Relaxed point defects in GeZn11S16Cs8 (P1)

Each is one defect in a periodic cell, named by the atoms that it adds and removes. Nearby atoms may have rearranged, and its site needn't be the most stable one. Unless it was free, the lattice is the bulk crystal's, which may come from another functional.

Li in place of one Zn atom (Cs16Ge2LiS32Zn21, charge -1), relaxed in r2SCAN:
72
Lattice="0.4189 -11.5197 -0.0022 -11.7752 0.0006 0.0039 5.7995 0.0942 -13.9623" pbc="T T T"
Zn -2.738 -8.803 -13.958
Zn -2.784 -5.725 -13.959
Zn 6.006 -8.189 -13.928
Zn -2.767 -2.738 -13.905
Li 3.041 -2.531 -13.91
Zn -0.108 0.069 -13.922
Zn -5.746 -3.155 -13.809
Ge -5.38 -11.384 -13.646
S -1.093 -9.903 -12.706
S 4.614 -9.677 -12.705
S 1.705 -7.102 -12.704
S -1.384 -4.302 -12.707
S 1.229 -1.392 -12.672
S -4.042 -7.264 -12.639
S 4.368 -4.206 -12.599
S -4.297 -1.869 -12.456
Cs 4.335 -1.301 -10.571
Cs -3.952 -10.107 -10.465
Cs 1.834 -10.081 -10.548
Cs -7.155 -7.054 -10.489
Cs 1.483 -4.263 -10.542
Cs -1.546 -1.392 -10.494
Cs -1.122 -7.127 -10.422
Cs -4.413 -4.442 -10.333
S -6.756 -9.87 -8.316
S 1.922 -7.342 -8.26
S -7.518 -4.109 -8.31
S 1.262 -1.542 -8.297
S -4.592 -1.406 -8.274
S -0.956 -10.051 -8.25
S -1.653 -4.159 -8.213
S -3.803 -7.21 -8.067
Zn -5.522 -11.425 -6.999
Zn -8.451 -8.905 -7.019
Zn 3.109 -5.722 -7.008
Zn 0.039 -3.126 -6.958
Zn -5.977 -2.937 -7.022
Zn 2.923 -2.551 -7.009
Zn -0.007 -0.026 -6.983
Zn 0.428 -8.55 -6.925
Zn -5.541 -8.309 -6.93
Zn -2.999 -2.464 -6.925
Zn -2.498 -8.974 -6.832
Ge -2.689 -5.646 -6.571
S 1.821 -10.121 -5.729
S -4.279 -9.93 -5.657
S -7.253 -7.225 -5.748
S 1.72 -4.222 -5.734
S -4.408 -3.942 -5.697
S -1.263 -1.555 -5.657
S -7.287 -1.39 -5.729
S -1.098 -7.683 -5.482
Cs -7.103 -10.101 -3.477
Cs 1.664 -7.163 -3.522
Cs -4.22 -7.108 -3.463
Cs -7.13 -4.37 -3.474
Cs -1.16 -4.341 -3.373
Cs -10.08 -1.436 -3.428
Cs -4.332 -1.346 -3.397
Cs -1.206 -10.237 -3.286
S -4.051 -4.23 -1.365
S -10.183 -9.902 -1.305
S -4.33 -9.917 -1.299
S -7.301 -7.325 -1.328
S -1.399 -7.212 -1.291
S -9.948 -4.334 -1.257
S -7.094 -1.608 -1.279
S -0.912 -1.482 -1.11
Zn -2.771 -8.731 -0.024
Zn -5.66 -8.348 -0.017
Zn -2.752 -5.64 -0.01
Zn -5.61 -3.162 -0.018
